Relaxed structures: Y2Se2Te

Films of Y2Se2Te were cut with (010) or (100) faces. Each has the bulk's composition, and bare surfaces. Indices refer to the conventional cell of the ordered crystal (Immm). The in-plane lattice was held at the bulk's, and all atoms relaxed.

Y2Se2Te (Immm), relaxed in r2SCAN+SOC:
{"group": "Immm", "cell": {"a": 4.247, "b": 5.645, "c": 13.446}, "sites": [["Se", "4j", 0, 0.5, 0.1931], ["Te", "2b", 0, 0.5, 0.5], ["Y", "4i", 0, 0, 0.1651]]}

The (010) surface of Y2Se2Te (Immm), 8.4 Å film, relaxed in HSE06:
15
Lattice="13.4584 0 0 0 4.2369 0 0 0 18.6" pbc="T T F"
Te 6.729 0 5.893
Se 2.754 0 6.482
Se 10.705 0 6.482
Y 4.518 2.118 6.59
Y 8.94 2.118 6.59
Y 2.259 0 9.3
Y 11.2 0 9.3
Te 0 2.118 9.3
Se 4.266 2.118 9.3
Se 9.192 2.118 9.3
Y 4.518 2.118 12.01
Y 8.94 2.118 12.01
Se 2.754 0 12.118
Se 10.705 0 12.118
Te 6.729 0 12.707

The (010) surface of Y2Se2Te (Immm), 8.4 Å film, relaxed in PBEsol:
15
Lattice="13.1831 0 0 0 4.1802 0 0 0 18.6" pbc="T T F"
Te 6.592 0 5.888
Se 2.649 0 6.506
Se 10.535 0 6.506
Y 4.418 2.09 6.606
Y 8.765 2.09 6.606
Y 2.229 0 9.3
Y 10.954 0 9.3
Te 0 2.09 9.3
Se 4.241 2.09 9.3
Se 8.942 2.09 9.3
Y 4.418 2.09 11.994
Y 8.765 2.09 11.994
Se 2.649 0 12.094
Se 10.535 0 12.094
Te 6.592 0 12.712

The (010) surface of Y2Se2Te (Immm), 8.4 Å film, relaxed in r2SCAN:
15
Lattice="13.4482 0 0 0 4.2467 0 0 0 18.6" pbc="T T F"
Te 6.724 0 5.908
Se 2.739 0 6.48
Se 10.709 0 6.48
Y 4.507 2.123 6.585
Y 8.941 2.123 6.585
Y 2.258 0 9.3
Y 11.19 0 9.3
Te 0 2.123 9.3
Se 4.275 2.123 9.3
Se 9.173 2.123 9.3
Y 4.507 2.123 12.015
Y 8.941 2.123 12.015
Se 2.739 0 12.12
Se 10.709 0 12.12
Te 6.724 0 12.692

The (010) surface of Y2Se2Te (Immm), 8.4 Å film, relaxed in r2SCAN+SOC:
15
Lattice="13.4469 0 0 0 4.2468 0 0 0 18.6" pbc="T T F"
Te 6.723 0 5.908
Se 2.738 0 6.48
Se 10.709 0 6.48
Y 4.507 2.123 6.585
Y 8.94 2.123 6.585
Y 2.258 0 9.3
Y 11.189 0 9.3
Te 0 2.123 9.3
Se 4.275 2.123 9.3
Se 9.172 2.123 9.3
Y 4.507 2.123 12.015
Y 8.94 2.123 12.015
Se 2.738 0 12.12
Se 10.709 0 12.12
Te 6.723 0 12.692

The (100) surface of Y2Se2Te (Immm), 8.4 Å film, relaxed in HSE06:
20
Lattice="13.4584 0 0 0 5.6371 0 0 0 19.2703" pbc="T T F"
Te 0 0 6.419
Se 4.207 0 6.351
Se 9.251 0 6.351
Y 4.423 2.819 6.769
Y 9.035 2.819 6.769
Y 2.145 0 8.327
Y 11.313 0 8.327
Te 6.729 2.819 8.571
Se 2.601 2.819 8.676
Se 10.858 2.819 8.676
Se 4.128 0 10.594
Se 9.33 0 10.594
Te 0 0 10.699
Y 4.584 2.819 10.943
Y 8.875 2.819 10.943
Y 2.306 0 12.501
Y 11.152 0 12.501
Se 2.522 2.819 12.919
Te 6.729 2.819 12.851
Se 10.936 2.819 12.919

The (100) surface of Y2Se2Te (Immm), 8.4 Å film, relaxed in PBEsol:
20
Lattice="13.1831 0 0 0 5.6 0 0 0 19.2703" pbc="T T F"
Se 4.183 0 6.409
Se 9.001 0 6.409
Te 0 0 6.454
Y 4.343 2.8 6.79
Y 8.841 2.8 6.79
Y 2.134 0 8.36
Y 11.05 0 8.36
Te 6.592 2.8 8.629
Se 2.509 2.8 8.671
Se 10.674 2.8 8.671
Te 0 0 10.642
Se 4.083 0 10.599
Se 9.1 0 10.599
Y 4.458 2.8 10.91
Y 8.725 2.8 10.91
Y 2.249 0 12.48
Y 10.934 0 12.48
Te 6.592 2.8 12.816
Se 2.409 2.8 12.862
Se 10.774 2.8 12.862

The (100) surface of Y2Se2Te (Immm), 8.4 Å film, relaxed in r2SCAN:
20
Lattice="13.4482 0 0 0 5.645 0 0 0 19.2703" pbc="T T F"
Se 4.222 0 6.35
Se 9.226 0 6.35
Te 0 0 6.412
Y 4.428 2.822 6.76
Y 9.02 2.822 6.76
Y 2.152 0 8.325
Y 11.296 0 8.325
Te 6.724 2.822 8.585
Se 2.593 2.822 8.663
Se 10.856 2.822 8.663
Se 4.131 0 10.608
Se 9.317 0 10.608
Te 0 0 10.685
Y 4.572 2.822 10.946
Y 8.876 2.822 10.946
Y 2.296 0 12.51
Y 11.152 0 12.51
Se 2.502 2.822 12.921
Te 6.724 2.822 12.859
Se 10.946 2.822 12.921

The (100) surface of Y2Se2Te (Immm), 8.4 Å film, relaxed in r2SCAN+SOC:
20
Lattice="13.4469 0 0 0 5.6454 0 0 0 19.2703" pbc="T T F"
Se 4.222 0 6.35
Se 9.224 0 6.35
Te 0 0 6.412
Y 4.428 2.823 6.76
Y 9.019 2.823 6.76
Y 2.153 0 8.325
Y 11.294 0 8.325
Te 6.723 2.823 8.586
Se 2.592 2.823 8.662
Se 10.855 2.823 8.662
Se 4.131 0 10.608
Se 9.315 0 10.608
Te 0 0 10.684
Y 4.57 2.823 10.945
Y 8.877 2.823 10.945
Y 2.295 0 12.51
Y 11.152 0 12.51
Se 2.501 2.823 12.921
Te 6.723 2.823 12.858
Se 10.946 2.823 12.921
